Relaxed structures: AlAs0.375P0.625/AlAs0.5P0.5 on AlAs0.375P0.625(110)

Each layer is strained to the substrate's lattice, and an alloy is one quasirandom cell.

Bulk AlAs0.375P0.625, strained in its (110) plane (AlAs0.375P0.625), relaxed in r2SCAN+rVV10:
{"group": "Pm", "cell": {"a": 7.829, "b": 7.833, "c": 11.078, "beta": 90.0}, "sites": [["Al", "1a", 0.3688, 0, 0.7477], ["Al", "1a", 0.3748, 0, 0.2502], ["Al", "1a", 0.8754, 0, 0.2436], ["Al", "1a", 0.8811, 0, 0.7461], ["Al", "1b", 0.369, 0.5, 0.2543], ["Al", "1b", 0.3746, 0.5, 0.7517], ["Al", "1b", 0.8754, 0.5, 0.7501], ["Al", "1b", 0.8811, 0.5, 0.2477], ["Al", "2c", 0.1195, 0.2504, 0.9945], ["Al", "2c", 0.1242, 0.256, 0.5035], ["Al", "2c", 0.6257, 0.2503, 0.5076], ["Al", "2c", 0.6306, 0.2561, 0.9985], ["As", "1a", 0.1227, 0, 0.3775], ["As", "1a", 0.6266, 0, 0.8727], ["As", "1a", 0.6274, 0, 0.3774], ["As", "1b", 0.6272, 0.5, 0.3772], ["As", "2c", 0.3731, 0.252, 0.1225], ["P", "1a", 0.1233, 0, 0.873], ["P", "1b", 0.1228, 0.5, 0.3773], ["P", "1b", 0.1233, 0.5, 0.8728], ["P", "1b", 0.6267, 0.5, 0.8726], ["P", "2c", 0.373, 0.2519, 0.6274], ["P", "2c", 0.8769, 0.2519, 0.6273], ["P", "2c", 0.877, 0.2519, 0.1229]]}

Bulk AlAs0.5P0.5, strained in its (110) plane (16 Al, 8 As and 8 P atoms), relaxed in r2SCAN+rVV10:
32
Lattice="7.8333 0 0 0 11.078 0 0 0 7.8863" pbc="T T T"
As 1.974 4.176 1.001
As 5.86 4.173 1
Al 3.92 5.635 0.988
Al 7.831 5.591 1.035
As 1.973 9.666 1
P 5.859 9.664 1
Al 7.785 11.032 0.988
Al 3.964 11.077 1.034
P 3.932 1.358 2.973
As 7.819 1.36 2.972
Al 2.007 2.726 2.96
Al 5.828 2.772 3.005
P 3.931 6.945 2.972
P 7.819 6.949 2.973
Al 1.961 8.267 3.005
Al 5.872 8.311 2.961
As 1.973 4.178 4.914
P 5.86 4.176 4.913
Al 7.785 5.545 4.881
Al 3.964 5.59 4.926
P 1.973 9.669 4.914
P 5.86 9.667 4.915
Al 3.919 11.032 4.882
Al 7.831 10.987 4.926
As 3.932 1.356 6.886
As 7.818 1.358 6.885
Al 1.96 2.772 6.899
Al 5.872 2.818 6.852
P 3.932 6.944 6.885
As 7.819 6.945 6.886
Al 2.006 8.311 6.852
Al 5.828 8.355 6.898

A superlattice of the two layers (64 Al, 28 As and 36 P atoms), relaxed in r2SCAN:
128
Lattice="7.8333 0 0 0 11.078 0 0 0 31.4301" pbc="T T T"
P 5.867 4.197 0.947
P 1.965 9.653 0.949
As 1.966 4.199 0.972
Al 3.963 5.604 0.967
Al 7.787 5.574 1.011
P 5.868 9.653 0.973
Al 3.92 11.001 0.97
Al 7.831 10.99 0.969
As 3.932 1.358 2.935
As 7.817 1.358 2.93
Al 1.961 2.769 2.933
Al 5.872 2.816 2.869
P 3.931 6.95 2.928
P 7.819 6.951 2.945
Al 1.96 8.279 2.882
Al 5.873 8.321 2.943
As 1.958 4.174 4.914
As 5.875 4.171 4.899
Al 3.919 5.615 4.9
Al 7.83 5.617 4.912
As 1.958 9.671 4.898
P 5.875 9.668 4.912
Al 3.964 11.063 4.948
Al 7.785 11.065 4.945
P 3.931 1.361 6.876
P 7.818 1.361 6.873
Al 1.958 2.697 6.859
Al 5.875 2.742 6.893
P 3.931 6.945 6.865
P 7.819 6.947 6.874
Al 1.959 8.266 6.891
Al 5.874 8.309 6.859
As 1.959 4.178 8.797
P 5.874 4.178 8.784
Al 3.963 5.575 8.803
Al 7.787 5.574 8.808
P 1.959 9.669 8.79
P 5.874 9.668 8.802
Al 3.919 11.019 8.775
Al 7.831 11.017 8.769
Al 5.875 2.814 10.71
Al 1.958 8.281 10.711
As 3.932 1.355 10.765
As 7.818 1.357 10.755
Al 1.958 2.77 10.773
P 3.931 6.947 10.753
P 7.819 6.948 10.755
Al 5.874 8.325 10.769
As 5.876 4.178 12.725
Al 3.921 5.619 12.731
Al 7.828 5.623 12.735
As 1.958 9.667 12.722
P 5.875 9.663 12.746
As 1.957 4.181 12.75
Al 3.963 11.056 12.781
Al 7.787 11.058 12.768
P 3.93 1.362 14.706
P 7.819 1.362 14.688
Al 1.959 2.701 14.692
Al 5.874 2.726 14.691
P 3.932 6.948 14.696
P 7.817 6.948 14.704
Al 1.959 8.255 14.701
Al 5.873 8.318 14.701
As 1.965 4.158 16.648
P 5.866 9.681 16.65
Al 7.786 11.061 16.613
Al 3.963 0.015 16.658
As 5.868 4.156 16.671
Al 3.921 5.607 16.651
Al 7.83 5.594 16.654
As 1.966 9.684 16.673
P 3.932 1.357 18.616
As 7.82 1.361 18.621
Al 2.005 2.73 18.619
P 3.931 6.945 18.622
P 7.818 6.946 18.606
Al 5.873 8.318 18.608
Al 5.83 2.772 18.679
Al 1.96 8.272 18.666
Al 7.785 5.551 20.525
Al 3.919 11.032 20.529
As 1.973 4.183 20.569
P 5.859 4.182 20.579
Al 3.963 5.596 20.582
P 1.974 9.667 20.577
P 5.86 9.666 20.566
Al 7.832 10.986 20.575
As 3.932 1.357 22.534
As 7.818 1.358 22.535
Al 5.873 2.82 22.513
P 3.932 6.947 22.543
As 7.82 6.945 22.534
Al 2.006 8.312 22.515
Al 5.83 8.356 22.55
Al 1.96 2.774 22.55
As 1.974 4.178 24.538
As 5.861 4.174 24.549
Al 3.921 5.636 24.53
As 1.971 9.668 24.548
P 5.859 9.666 24.537
Al 7.784 11.034 24.527
Al 3.964 0 24.567
Al 7.831 5.593 24.572
P 3.933 1.36 26.504
As 7.82 1.362 26.512
Al 2.007 2.728 26.495
P 3.931 6.948 26.513
P 7.819 6.949 26.511
Al 5.872 8.314 26.498
Al 5.828 2.774 26.555
Al 1.961 8.271 26.555
As 1.974 4.176 28.448
Al 7.787 5.544 28.418
P 5.86 9.671 28.448
Al 3.921 11.039 28.413
P 5.859 4.174 28.47
Al 3.962 5.593 28.466
P 1.974 9.67 28.469
Al 7.83 10.993 28.468
As 3.934 1.357 30.42
As 7.816 1.357 30.436
Al 1.959 2.77 30.433
Al 5.874 2.835 30.431
P 3.932 6.944 30.426
As 7.822 6.944 30.419
Al 2.005 8.322 30.42
Al 5.832 8.346 30.423
